NaInPbO4 (I-4)

NaInPbO4 was built from NaGaGeO4 (I-4; itself a constructed crystal) by replacing Ga by In, then replacing Ge by Pb.

We optimised the atoms and lattice with plane-wave r2SCAN in our DFT code, keeping the symmetry. We then ran the hybrid HSE06 (our DFT code) on the result. For comparison we relaxed it with PBEsol (our DFT code).

Computing times, on virtual CPUs of a shared Intel Xeon server
Method | k-points | One run
r2SCAN (our DFT code) | 7×7×7 | 1.7 min on 1 CPU
PBEsol (our DFT code) | 7×7×7 | 60 s on 1 CPU
SCAN (VASP) | 7×7×7 | not given
TASK (VASP) | 7×7×7 | not given
SCAN0 (VASP) | 4×4×4 | not given
HSE06 (our DFT code) | 4×4×4 | 86 s on 1 CPU
One run is the wall time to compute the 7-atom cell from scratch, at fixed geometry with those k-points, plus any analysis of its bands, orbitals and charges, which differs between methods.

Spin-orbit coupling is left out of the properties listed below, though the crystal holds Pb.

The crystal is tetragonal (I-4). Its primitive cell in fractional coordinates:
a, b, c = 5.9, 5.9, 5.9 Å; α, β, γ = 125.24°, 125.24°, 81.15°
O 0.186 0.6456 0.0668
O 0.3544 0.4213 0.5404
O 0.5787 0.1192 0.9332
O 0.8808 0.814 0.4596
Na 0 0 0
In 0.25 0.75 0.5
Pb 0.5 0.5 0

Na has 4 O at 2.34 Å; In has 4 O at 2.05 Å; Pb has 4 O at 2.07 Å.

At 0 K, r2SCAN finds no imaginary vibration at the zone centre, though the machine-learned potential SevenNet-l3i5+D3(BJ) finds a vibration that is very soft or unstable.

Band gap (eV): r2SCAN gives 1.54, HSE06 gives 2.52, PBEsol gives 1.15
Formation energy (eV/atom): r2SCAN gives −1.244, PBEsol gives −1.125
Volume per atom (Å³): r2SCAN gives 18.85, PBEsol gives 18.90
Mean static permittivity: r2SCAN gives 7.7
Bulk modulus (GPa): PBEsol gives 31
Harmonic-mean electron mass (m_e): r2SCAN gives 0.407, PBEsol gives 0.384

In r2SCAN the gap is direct; the valence edge is mainly O p. TASK in the program VASP disagrees on the harmonic-mean electron mass, giving 0.579 m_e. SCAN0 typically makes a semiconductor's gap 0.7 eV too wide. The hybrid SCAN0 in the program VASP disagrees on the band gap, giving 3.38 eV.